Relaxed structures from a DFT study of N on O's site in amorphous In-Ga-Zn oxide (In:Ga:Zn = 1:3:2)

They can include metastable forms and reference structures, such as a clean host or a free molecule. Learned potentials proposed many of the starting structures, and made any amorphous part.

A periodic cell (Ga36In12NO95Zn24, charge +1), relaxed in r2SCAN:
168
Lattice="12.8947 0 0 0 12.8947 0 0 0 12.8947" pbc="T T T"
O 11.687 0.097 0.154
Ga 10.593 4.438 0.223
O 9.353 10.703 0.176
O 9.652 2.84 0.31
O 11.156 8.395 0.308
O 6.183 12.83 0.564
Zn 3.421 3.105 0.742
O 6.453 7.035 0.669
O 7.038 2.926 0.894
O 12.182 3.655 0.911
Ga 0.689 4.846 0.857
O 3.202 6.951 1.086
O 4.256 10.283 1.087
Zn 2.429 11.093 1.129
Ga 7.643 11.686 1.053
O 0.883 9.725 1.173
In 6.682 5.011 1.432
O 8.958 0.091 1.452
O 0.298 6.534 1.48
In 6.017 8.947 1.455
Ga 9.965 9.498 1.538
Ga 6.086 1.445 1.558
O 10.3 5.685 1.554
O 2.207 4.296 1.71
Ga 11.494 7.078 1.651
Zn 1.695 7.96 1.699
Ga 10.723 12.504 1.674
O 0.985 1.504 1.934
Zn 8.82 2.003 2.042
O 4.463 2.119 2.165
O 11.07 10.815 2.279
O 8.342 9.109 2.368
O 6.582 10.978 2.645
Ga 4.049 6.463 2.673
In 12.225 2.495 2.797
O 5.064 4.896 2.825
Zn 4.665 11.279 2.828
O 2.949 12.169 2.76
O 11.133 8.297 2.939
O 11.24 0.598 3.141
Zn 2.5 1.148 3.093
O 7.186 1.358 3.07
O 7.918 5.332 3.056
O 5.045 7.952 3.056
Ga 9.693 4.953 3.177
In 12.712 9.894 3.198
O 10.028 3.117 3.285
Ga 1.882 4.43 3.507
O 1.392 8.586 3.524
Ga 4.606 3.27 3.661
O 0.068 4.324 3.662
O 2.674 6.055 3.898
Ga 7.754 10.082 3.87
O 0.681 11.6 4.105
O 2.812 3 4.156
O 10.696 5.817 4.427
O 8.594 11.709 4.375
Ga 12.381 0.049 4.503
Ga 7.501 0.341 4.529
O 4.064 10.627 4.647
O 0.106 1.73 4.706
Zn 7.303 5.804 4.739
Ga 1.716 7.385 4.85
Zn 4.585 8.686 4.797
Ga 2.462 11.596 4.792
In 10.904 7.8 5.03
O 5.526 2.72 5.097
O 9.063 9.024 5.236
O 11.729 9.708 5.185
O 2.808 0.495 5.292
Zn 9.551 2.848 5.278
Ga 12.22 4.923 5.261
O 6.576 9.67 5.357
O 0.193 6.649 5.595
O 8.395 4.477 5.702
In 10.006 10.94 5.688
O 6.126 12.7 5.715
O 8.246 1.491 5.825
O 5.304 7.179 5.928
O 2.992 8.113 5.912
O 11.634 12.235 6.061
In 1.467 2.172 6.171
Zn 7.019 3.196 6.221
N 6.71 6.822 6.21
Zn 5.302 10.978 6.159
In 4.499 1.289 6.284
O 10.886 3.892 6.255
Ga 7.635 8.479 6.351
Zn 12.877 10.537 6.484
O 1.827 10.831 6.497
O 0.467 4.082 6.571
Zn 9.636 5.4 6.927
O 10.685 7.096 6.994
O 3.179 2.652 7.14
Ga 3.86 7.154 7.303
O 2.91 5.561 7.43
Zn 0.985 5.737 7.428
In 7.351 0.193 7.533
O 9.207 11.764 7.455
O 0.069 1.599 7.697
Ga 11.85 3.108 7.675
Zn 11.24 0.202 7.758
O 4.384 10.705 7.837
O 6.563 3.832 7.946
Ga 2.666 10.037 7.927
Zn 6.728 5.721 7.973
O 5.482 1.135 8.065
O 10.401 1.888 8.15
O 8.306 8.836 8.09
O 12.289 9.598 8.148
Ga 3.178 4.015 8.342
Ga 11.822 7.777 8.297
O 5.19 6.737 8.511
O 2.978 8.352 8.585
O 8.702 5.88 8.714
Ga 8.505 10.602 8.715
O 6.844 11.349 8.695
O 0.39 6.828 8.839
O 11.704 4.326 9.046
O 7.736 1.395 9.137
Ga 6.195 2.495 9.154
Ga 8.933 7.61 9.367
Ga 5.319 10.629 9.446
O 11.992 12.323 9.398
O 1.769 3.631 9.477
O 1.768 10.674 9.537
Zn 0.343 1.02 9.559
Ga 12.799 10.679 9.57
Ga 9.394 1.815 9.657
O 4.402 3.465 9.69
O 2.184 0.608 9.841
O 10.716 7.652 9.768
Zn 10.047 4.911 9.861
Zn 1.748 7.679 9.993
Ga 4.912 7.493 10.125
O 5.722 9.09 10.329
O 9.265 10.47 10.317
Zn 2.862 2.291 10.488
In 0.165 4.175 10.629
O 9.271 3.359 10.652
Ga 2.607 11.961 10.682
O 6.019 6.047 10.836
O 4.408 11.583 10.776
O 3.337 6.959 10.939
O 9.778 0.683 11.04
O 6.516 3.025 11.015
Ga 5.272 4.377 11.071
O 8.338 7.821 11.117
O 12.694 2.107 11.241
O 12.176 10.477 11.308
Zn 11.656 7.182 11.368
In 10.529 11.736 11.443
O 0.517 7.98 11.51
O 11.25 5.278 11.601
Zn 8.154 9.677 11.685
Ga 7.323 6.62 11.991
Zn 10.956 1.747 12.141
Ga 8.04 3.267 12.088
O 1.409 5.114 12.081
O 2.689 1.994 12.342
Ga 3.07 5.954 12.425
O 1.864 11.987 12.387
Zn 5.105 11.353 12.547
O 8.103 5.075 12.646
Ga 12.802 9.334 12.565
O 4.383 4.61 12.664
In 0.935 0.96 12.822
O 6.788 10.293 12.87

A periodic cell (Ga36In12NO95Zn24, charge +1), relaxed in HSE06:
168
Lattice="12.8947 0 0 0 12.8947 0 0 0 12.8947" pbc="T T T"
O 11.679 0.093 0.158
Ga 10.617 4.431 0.235
O 9.354 10.707 0.185
O 9.659 2.852 0.301
O 11.147 8.409 0.323
O 6.212 12.838 0.561
Zn 3.428 3.103 0.729
O 6.458 7.045 0.681
O 7.063 2.939 0.9
O 12.189 3.654 0.933
Ga 0.687 4.846 0.854
O 3.184 6.937 1.069
O 4.257 10.299 1.086
Zn 2.42 11.093 1.133
Ga 7.647 11.681 1.066
O 0.874 9.72 1.17
O 8.969 0.08 1.469
In 6.73 5.029 1.45
O 0.277 6.527 1.468
In 5.999 8.955 1.45
Ga 6.113 1.452 1.55
O 10.305 5.681 1.554
Ga 11.482 7.085 1.65
Ga 9.972 9.509 1.55
O 2.197 4.286 1.698
Zn 1.675 7.947 1.687
Ga 10.733 12.503 1.682
O 0.974 1.495 1.925
Zn 8.832 2.003 2.039
O 4.496 2.129 2.137
O 11.091 10.815 2.277
O 8.358 9.131 2.384
Ga 4.05 6.452 2.641
O 6.576 10.972 2.644
In 12.241 2.487 2.807
O 5.082 4.898 2.795
Zn 4.649 11.27 2.836
O 2.935 12.17 2.776
O 11.134 8.295 2.945
O 5.026 7.952 3.031
O 11.257 0.6 3.143
Zn 2.472 1.142 3.11
O 7.196 1.351 3.07
O 7.947 5.351 3.068
Ga 9.716 4.955 3.183
In 12.711 9.881 3.207
O 10.039 3.121 3.289
Ga 1.893 4.412 3.494
O 1.366 8.557 3.517
Ga 4.624 3.267 3.632
O 0.085 4.297 3.682
O 2.682 6.038 3.87
Ga 7.747 10.093 3.874
O 2.838 2.987 4.123
O 0.679 11.576 4.122
O 10.718 5.824 4.426
O 8.588 11.711 4.385
Ga 12.386 0.033 4.502
Ga 7.502 0.349 4.539
O 0.154 1.696 4.693
O 4.057 10.62 4.654
Zn 7.32 5.806 4.754
Ga 1.726 7.36 4.831
Zn 4.588 8.671 4.786
Ga 2.461 11.595 4.809
In 10.878 7.809 5.024
O 5.525 2.732 5.085
O 11.709 9.706 5.185
O 2.813 0.486 5.324
Zn 9.549 2.858 5.282
Ga 12.233 4.921 5.268
O 9.059 9.029 5.252
O 6.577 9.675 5.359
O 0.226 6.619 5.602
O 8.399 4.48 5.71
In 9.994 10.943 5.693
O 6.126 12.709 5.719
O 8.242 1.497 5.831
O 5.326 7.186 5.937
O 3.003 8.077 5.886
O 11.618 12.233 6.052
In 1.454 2.157 6.194
Zn 7.019 3.192 6.227
N 6.709 6.844 6.21
Zn 5.296 10.985 6.156
In 4.498 1.313 6.27
O 10.892 3.899 6.261
Ga 7.631 8.494 6.361
Zn 12.868 10.527 6.483
O 1.821 10.816 6.503
O 0.462 4.066 6.586
Zn 9.647 5.404 6.933
O 10.697 7.105 6.981
O 3.171 2.662 7.121
Ga 3.86 7.15 7.297
Zn 0.994 5.747 7.415
O 9.178 11.751 7.444
In 7.336 0.19 7.536
O 2.916 5.559 7.454
O 0.062 1.602 7.702
Ga 11.849 3.114 7.682
Zn 11.261 0.214 7.753
O 4.379 10.718 7.843
O 6.574 3.842 7.95
Ga 2.665 10.052 7.939
O 5.49 1.165 8.038
Zn 6.728 5.732 7.968
O 8.302 8.841 8.101
O 10.404 1.89 8.156
O 12.295 9.6 8.157
Ga 3.171 4.003 8.343
Ga 11.817 7.787 8.294
O 5.189 6.751 8.508
O 2.969 8.357 8.56
O 8.719 5.885 8.719
Ga 8.493 10.607 8.722
O 6.836 11.357 8.705
O 0.378 6.834 8.828
O 7.731 1.391 9.13
Ga 6.202 2.506 9.149
O 11.711 4.31 9.068
Ga 8.932 7.612 9.371
O 12.011 12.321 9.379
O 1.777 3.618 9.49
Ga 5.308 10.642 9.45
Zn 0.353 1.006 9.562
O 1.766 10.672 9.55
Ga 12.797 10.681 9.577
Ga 9.386 1.804 9.653
O 4.408 3.46 9.679
O 2.192 0.597 9.841
O 10.712 7.666 9.764
Zn 10.048 4.894 9.874
Zn 1.737 7.686 9.977
Ga 4.89 7.502 10.116
O 5.685 9.099 10.328
O 9.249 10.49 10.324
Zn 2.877 2.275 10.49
In 0.172 4.144 10.634
O 9.259 3.344 10.65
Ga 2.606 11.959 10.693
O 5.989 6.06 10.843
O 4.406 11.592 10.784
O 3.318 6.974 10.931
O 9.796 0.668 11.02
O 6.515 3.038 11.012
Ga 5.266 4.381 11.059
O 8.315 7.821 11.109
O 12.699 2.098 11.254
Zn 11.676 7.161 11.342
O 12.165 10.491 11.313
O 0.503 8.002 11.503
In 10.515 11.728 11.46
O 11.255 5.266 11.608
Zn 8.163 9.674 11.697
Ga 7.294 6.632 11.988
Zn 10.948 1.732 12.139
Ga 8.038 3.284 12.087
O 1.382 5.121 12.072
O 2.676 1.989 12.343
Ga 3.049 5.954 12.401
O 1.86 11.999 12.393
O 4.339 4.604 12.619
O 8.075 5.089 12.638
Ga 12.781 9.34 12.568
Zn 5.124 11.368 12.55
In 0.934 0.961 12.824
O 6.794 10.286 12.886

A periodic cell (Ga36In12O96Zn24), relaxed in r2SCAN:
168
Lattice="12.8947 0 0 0 12.8947 0 0 0 12.8947" pbc="T T T"
In 0.932 0.98 0.031
O 11.684 0.105 0.214
O 9.479 10.659 0.173
O 9.585 2.846 0.334
Ga 10.55 4.424 0.319
O 11.133 8.329 0.346
O 6.27 7.039 0.5
O 6.066 12.853 0.706
Ga 0.659 4.843 0.837
Zn 3.504 3.176 0.851
O 12.155 3.635 0.937
O 3.118 6.977 0.944
O 6.979 2.924 0.966
O 4.268 10.248 1.031
Zn 2.407 11.003 1.096
Ga 7.545 11.752 1.137
O 0.836 9.684 1.193
O 8.929 0.064 1.441
In 6.666 5.056 1.435
In 6.028 8.939 1.365
O 0.231 6.5 1.531
Ga 9.975 9.481 1.562
Ga 5.934 1.509 1.698
O 2.119 4.247 1.718
O 10.198 5.637 1.659
Ga 11.412 7.009 1.719
Zn 1.626 7.907 1.739
Ga 10.691 12.481 1.704
O 0.967 1.463 2.067
Zn 8.744 2.005 2.054
O 4.285 2.042 2.24
O 8.336 9.062 2.347
O 11.035 10.809 2.361
Ga 4.016 6.455 2.491
O 4.909 4.833 2.621
O 6.553 10.893 2.673
O 2.903 12.048 2.73
In 12.171 2.516 2.842
Zn 4.655 11.266 2.77
Zn 2.678 1.119 2.972
O 5.054 7.904 2.97
O 11.141 8.289 2.971
O 7.173 1.286 3.076
O 7.784 5.507 3.107
O 11.19 0.595 3.169
In 12.703 9.886 3.231
O 9.959 3.121 3.305
Ga 9.503 4.947 3.348
Ga 1.792 4.479 3.488
O 1.478 8.678 3.573
O 12.883 4.35 3.712
O 2.588 6.143 3.686
Ga 7.751 9.992 3.884
O 0.646 11.607 4.119
Ga 4.561 3.898 4.286
O 2.794 3.319 4.449
O 8.525 11.663 4.374
Ga 12.377 0.075 4.505
Ga 7.456 0.308 4.549
O 10.643 5.857 4.476
Zn 4.576 8.74 4.616
O 4.075 10.627 4.63
Ga 2.449 11.584 4.712
O 12.858 1.787 4.781
Ga 1.798 7.401 4.829
Zn 6.994 5.669 4.87
O 2.777 0.507 5.146
O 5.538 2.593 5.09
In 10.819 7.847 5.054
O 9.04 9.134 5.225
O 11.712 9.722 5.204
Zn 9.549 2.772 5.334
Ga 12.157 4.964 5.321
O 5.114 5.394 5.323
O 6.477 9.406 5.365
O 8.325 4.31 5.516
O 0.308 6.664 5.619
In 10.011 11.02 5.668
O 6.103 12.6 5.715
O 3.357 7.777 5.784
O 8.249 1.391 5.861
In 1.426 2.264 6.11
O 11.662 12.25 6.088
In 4.464 1.19 6.222
Zn 5.307 10.883 6.169
Zn 6.958 3.164 6.274
O 10.81 3.942 6.298
O 7.706 6.695 6.339
Ga 7.736 8.462 6.426
O 1.862 10.687 6.423
Zn 12.884 10.541 6.49
O 0.411 4.129 6.631
Ga 4.238 6.366 6.636
Zn 9.364 5.548 6.787
O 10.704 7.132 7.005
O 3.121 2.47 7.189
Zn 1.045 5.798 7.41
In 7.365 0.176 7.523
O 2.948 5.407 7.511
O 9.216 11.769 7.463
O 0.04 1.645 7.712
Ga 11.789 3.146 7.695
Zn 11.285 0.249 7.78
O 4.357 10.781 7.838
O 5.514 1.146 7.982
O 6.647 3.811 8.038
O 5.343 6.917 7.991
Ga 2.669 10.063 7.963
O 8.353 8.879 8.142
O 10.351 1.889 8.169
O 12.335 9.613 8.169
Ga 11.81 7.801 8.314
Ga 3.094 3.82 8.387
Zn 6.783 5.664 8.464
O 2.901 8.4 8.675
O 6.848 11.331 8.688
O 8.752 5.908 8.838
O 0.345 6.796 8.836
Ga 8.532 10.638 8.754
O 11.664 4.286 9.13
O 7.705 1.285 9.215
Ga 6.195 2.422 9.18
Ga 8.966 7.653 9.424
Ga 5.313 10.65 9.439
O 12.007 12.353 9.433
Ga 4.485 7.67 9.488
O 1.767 10.76 9.527
Zn 0.373 1.081 9.571
O 1.723 3.535 9.553
Ga 12.807 10.708 9.587
Ga 9.358 1.788 9.689
O 4.38 3.348 9.679
O 10.742 7.763 9.825
O 2.201 0.642 9.894
Zn 10.006 4.865 9.915
Zn 1.649 7.651 10.003
O 5.538 8.994 10.132
O 9.302 10.504 10.344
O 6.049 5.903 10.444
Zn 2.87 2.281 10.633
O 9.178 3.329 10.675
In 0.121 4.135 10.675
O 3.316 6.76 10.665
Ga 2.612 11.988 10.711
O 4.424 11.612 10.782
Ga 5.243 4.34 11.011
O 9.796 0.681 11.077
O 6.441 2.931 11.059
O 8.242 7.848 11.123
O 12.683 2.087 11.309
O 12.22 10.472 11.335
Zn 11.623 7.129 11.404
In 10.584 11.752 11.47
O 0.497 7.923 11.556
O 11.184 5.254 11.676
Ga 7.096 6.611 11.795
Zn 8.284 9.68 11.774
Ga 7.956 3.258 12.12
O 1.349 5.146 12.062
Zn 10.935 1.757 12.192
Ga 3.042 5.977 12.275
O 1.882 12.014 12.419
O 2.648 2.069 12.47
O 4.34 4.643 12.573
O 7.909 5.094 12.571
Ga 12.751 9.278 12.589
Zn 5.104 11.415 12.556
O 6.84 10.379 12.859

A periodic cell (Ga36In12NO95Zn24, net moment 1 μB), relaxed in r2SCAN:
168
Lattice="12.8947 0 0 0 12.8947 0 0 0 12.8947" pbc="T T T"
O 11.619 0.167 0.137
O 9.333 10.673 0.126
Ga 10.616 4.456 0.226
O 6.621 10.035 0.161
O 9.657 2.868 0.292
O 11.193 8.385 0.314
O 6.28 6.891 0.465
O 3.272 7.384 0.644
O 6.313 12.685 0.571
Zn 3.476 3.176 0.726
O 7.041 2.876 0.792
Ga 0.707 4.916 0.836
O 12.197 3.73 0.945
In 5.112 8.524 0.993
O 4.098 10.366 1.126
O 0.881 9.7 1.238
Zn 2.276 11.167 1.185
Ga 7.648 11.416 1.322
In 6.687 4.963 1.365
Ga 6.157 1.357 1.455
O 10.263 5.721 1.523
Ga 10.044 9.602 1.543
O 8.941 0.025 1.554
O 0.31 6.58 1.552
O 2.223 4.344 1.658
Ga 11.48 7.088 1.708
Zn 1.809 7.925 1.723
Ga 10.73 12.553 1.7
O 0.859 1.518 1.931
O 4.487 1.982 2.029
Zn 8.837 1.977 2.048
O 11.265 10.863 2.147
O 8.403 9.841 2.381
O 5.08 4.644 2.729
Zn 4.612 11.403 2.822
O 2.866 12.22 2.791
In 12.165 2.549 2.857
O 10.939 8.358 2.908
Zn 2.437 1.176 2.964
O 7.139 1.517 3.046
O 7.893 5.288 3.019
O 4.973 7.838 3.029
O 6.487 11.425 3
O 11.219 0.606 3.201
Ga 9.683 4.992 3.176
O 10.017 3.147 3.306
In 12.69 9.8 3.266
Ga 1.93 4.332 3.457
Ga 4.695 3.017 3.589
Ga 4.507 6.165 3.604
O 1.458 8.552 3.566
O 0.132 4.306 3.725
O 2.703 5.929 3.943
O 2.855 2.856 4.034
Ga 7.646 10.325 4.018
O 0.645 11.533 4.132
O 10.848 5.909 4.27
Ga 12.406 0.037 4.505
Ga 7.328 0.44 4.492
O 8.542 11.925 4.532
Zn 4.566 8.882 4.586
O 0.119 1.717 4.712
O 4.008 10.711 4.67
Zn 7.22 5.745 4.776
Ga 1.842 7.341 4.861
Ga 2.374 11.571 4.873
In 10.449 7.849 5.034
O 5.472 2.49 5.111
O 5.332 5.873 5.247
O 8.915 9.417 5.248
O 11.611 9.65 5.188
Ga 12.266 5.029 5.285
Zn 9.482 2.886 5.361
O 6.375 9.512 5.447
O 2.671 0.386 5.538
O 0.438 6.598 5.727
N 8.355 6.996 5.673
In 10.018 11.136 5.71
O 8.122 1.554 5.835
O 8.258 4.405 5.801
O 3.387 7.861 5.769
O 6.067 12.666 5.762
O 11.727 12.235 6.114
In 1.41 2.138 6.228
O 10.854 4.021 6.208
Zn 5.232 10.972 6.236
Zn 6.831 3.213 6.269
In 4.411 1.16 6.374
Ga 7.656 8.532 6.423
Zn 12.806 10.378 6.507
O 1.781 10.561 6.469
O 0.456 4.078 6.624
Ga 4.347 6.55 6.68
Zn 9.502 5.597 6.821
O 10.876 7.072 6.964
O 3.166 2.664 7.085
Zn 1.148 5.736 7.431
In 7.362 0.225 7.481
O 3.1 5.525 7.537
O 9.242 11.851 7.546
Ga 11.806 3.188 7.631
O 0.011 1.637 7.745
Zn 11.264 0.249 7.791
O 4.277 10.866 7.896
O 10.345 1.938 8.032
O 6.328 3.849 7.995
O 5.544 7.064 7.983
Ga 2.627 10.065 8.02
O 5.436 1.06 8.128
O 8.322 8.912 8.125
O 12.368 9.531 8.239
Ga 11.904 7.701 8.33
Ga 3.185 3.917 8.379
Zn 6.767 5.588 8.587
O 6.808 11.375 8.649
O 8.713 5.957 8.747
O 2.961 8.398 8.677
Ga 8.485 10.678 8.763
O 0.419 6.678 8.917
O 7.729 1.438 9.077
O 11.647 4.316 9.063
Ga 6.129 2.423 9.183
Ga 8.96 7.702 9.399
O 11.986 12.329 9.416
O 1.736 3.623 9.469
Ga 4.558 7.725 9.493
Ga 5.279 10.739 9.463
Zn 0.308 1.063 9.598
Ga 9.391 1.858 9.578
O 1.748 10.737 9.595
Ga 12.783 10.688 9.633
O 4.337 3.338 9.741
O 10.74 7.646 9.78
O 2.153 0.631 9.869
Zn 10.042 4.969 9.879
Zn 1.72 7.629 10.022
O 5.54 9.084 10.185
O 9.157 10.459 10.387
O 6.083 5.878 10.457
Zn 2.788 2.303 10.565
O 9.244 3.38 10.603
In 0.159 4.294 10.584
O 3.416 6.701 10.587
Ga 2.588 12.007 10.748
O 9.789 0.703 10.943
O 4.4 11.634 10.855
O 6.48 2.967 11.004
Ga 5.235 4.337 11.03
O 8.245 7.833 11.096
O 12.669 2.189 11.235
Zn 11.62 7.249 11.441
O 12.135 10.499 11.362
O 0.515 8.034 11.498
In 10.456 11.742 11.473
O 11.245 5.32 11.604
Ga 7.18 6.555 11.79
Zn 8.049 9.648 11.809
Ga 8.031 3.257 12.042
Zn 10.914 1.787 12.076
O 1.407 5.224 12.053
Ga 3.108 6.064 12.275
O 2.632 2.031 12.409
O 1.777 12.042 12.417
O 8.031 5.077 12.54
O 4.367 4.667 12.594
Ga 12.822 9.362 12.608
Zn 5.173 11.342 12.598
In 0.844 1.028 12.819

A periodic cell (Ga36In12NO95Zn24, net moment 1 μB), relaxed in HSE06:
168
Lattice="12.8947 0 0 0 12.8947 0 0 0 12.8947" pbc="T T T"
O 9.324 10.666 0.141
O 11.617 0.152 0.153
Ga 10.633 4.465 0.228
O 6.61 10.018 0.175
O 9.682 2.883 0.273
O 11.187 8.403 0.32
O 6.27 6.887 0.473
O 3.269 7.393 0.627
O 6.344 12.685 0.562
Zn 3.473 3.154 0.728
O 7.097 2.88 0.806
Ga 0.715 4.927 0.828
O 12.207 3.748 0.948
In 5.102 8.522 1.004
O 4.095 10.371 1.135
O 0.864 9.709 1.234
Zn 2.273 11.177 1.2
Ga 7.646 11.413 1.333
Ga 6.194 1.358 1.443
In 6.717 4.973 1.379
O 10.279 5.726 1.524
O 0.302 6.584 1.538
O 8.954 0.024 1.563
Ga 10.043 9.612 1.563
O 2.216 4.34 1.651
Ga 11.479 7.104 1.696
Zn 1.796 7.934 1.7
Ga 10.738 12.559 1.721
O 0.835 1.52 1.9
O 4.551 2.011 1.982
Zn 8.841 1.988 2.033
O 11.258 10.869 2.18
O 8.403 9.848 2.391
O 5.114 4.652 2.732
In 12.173 2.55 2.836
Zn 4.591 11.408 2.835
O 2.837 12.228 2.824
O 10.942 8.356 2.911
O 7.155 1.506 3.047
O 7.92 5.312 3.014
O 4.96 7.834 3.027
O 6.476 11.416 2.992
Zn 2.259 1.142 3.14
O 11.232 0.625 3.218
Ga 9.702 5.002 3.175
O 10.034 3.158 3.298
In 12.686 9.791 3.274
Ga 1.938 4.317 3.447
Ga 4.712 3.002 3.551
Ga 4.508 6.159 3.601
O 1.431 8.53 3.557
O 0.141 4.269 3.74
O 2.705 5.915 3.926
O 2.886 2.86 4.008
Ga 7.639 10.341 4.018
O 0.641 11.503 4.157
O 10.85 5.909 4.288
Ga 12.414 0.02 4.5
Ga 7.336 0.453 4.504
O 8.535 11.931 4.538
O 0.312 1.634 4.61
Zn 4.577 8.869 4.6
O 4.003 10.695 4.676
Zn 7.22 5.747 4.768
Ga 1.84 7.321 4.84
Ga 2.378 11.561 4.89
In 10.451 7.854 5.035
O 5.478 2.508 5.095
O 5.331 5.888 5.244
O 8.92 9.429 5.238
O 11.6 9.655 5.19
Zn 9.468 2.902 5.348
Ga 12.272 5.016 5.284
O 2.696 0.378 5.546
O 6.383 9.527 5.452
O 0.448 6.569 5.711
N 8.345 7.03 5.656
In 10.007 11.142 5.705
O 8.263 4.421 5.794
O 3.378 7.838 5.755
O 6.068 12.678 5.76
O 8.123 1.554 5.85
O 11.698 12.257 6.093
O 10.864 4.003 6.209
Zn 5.227 10.987 6.235
In 1.4 2.124 6.261
Zn 6.839 3.221 6.271
In 4.424 1.19 6.353
Ga 7.674 8.568 6.422
Zn 12.798 10.383 6.505
O 1.773 10.576 6.485
O 0.45 4.057 6.626
Ga 4.335 6.537 6.678
Zn 9.522 5.586 6.821
O 10.868 7.085 6.956
O 3.156 2.656 7.086
Zn 1.141 5.732 7.425
In 7.354 0.227 7.481
O 3.094 5.505 7.527
O 9.234 11.842 7.54
Ga 11.798 3.185 7.646
O 12.888 1.631 7.731
Zn 11.236 0.242 7.792
O 4.268 10.878 7.899
O 6.376 3.837 8.014
O 5.516 7.041 7.993
Ga 2.62 10.085 8.031
O 5.448 1.086 8.099
O 10.344 1.939 8.061
O 8.322 8.919 8.131
O 12.351 9.548 8.24
Ga 11.888 7.722 8.323
Ga 3.181 3.907 8.379
Zn 6.764 5.587 8.605
O 6.8 11.374 8.63
O 8.721 5.96 8.743
O 2.95 8.415 8.665
Ga 8.476 10.686 8.768
O 0.411 6.713 8.883
O 7.721 1.393 9.106
O 11.669 4.307 9.081
Ga 6.146 2.417 9.189
Ga 8.952 7.698 9.4
O 12.003 12.331 9.388
O 1.74 3.615 9.474
Ga 4.536 7.744 9.477
Ga 5.274 10.751 9.457
Zn 0.315 1.04 9.586
Ga 9.377 1.841 9.594
O 1.738 10.736 9.608
Ga 12.772 10.693 9.637
O 4.348 3.335 9.728
O 10.73 7.665 9.775
O 2.158 0.616 9.867
Zn 10.05 4.952 9.881
Zn 1.708 7.634 10.01
O 5.528 9.093 10.158
O 9.124 10.49 10.401
O 6.086 5.857 10.472
Zn 2.807 2.284 10.55
O 9.223 3.375 10.591
In 0.167 4.248 10.605
O 3.408 6.729 10.585
Ga 2.59 12 10.754
O 9.816 0.69 10.942
O 4.4 11.631 10.86
O 6.476 2.956 11.019
Ga 5.233 4.322 11.032
O 8.224 7.828 11.088
O 12.678 2.17 11.24
Zn 11.63 7.244 11.422
O 12.117 10.519 11.363
O 0.5 8.063 11.488
In 10.429 11.733 11.507
O 11.252 5.317 11.602
Ga 7.164 6.556 11.798
Zn 8.039 9.639 11.82
Ga 8.036 3.272 12.043
O 1.395 5.238 12.042
Zn 10.925 1.766 12.089
Ga 3.108 6.069 12.261
O 2.619 2.04 12.391
O 1.784 12.048 12.421
O 8.023 5.085 12.546
O 4.336 4.661 12.568
Ga 12.805 9.377 12.605
Zn 5.181 11.343 12.609
In 0.861 1.024 12.812
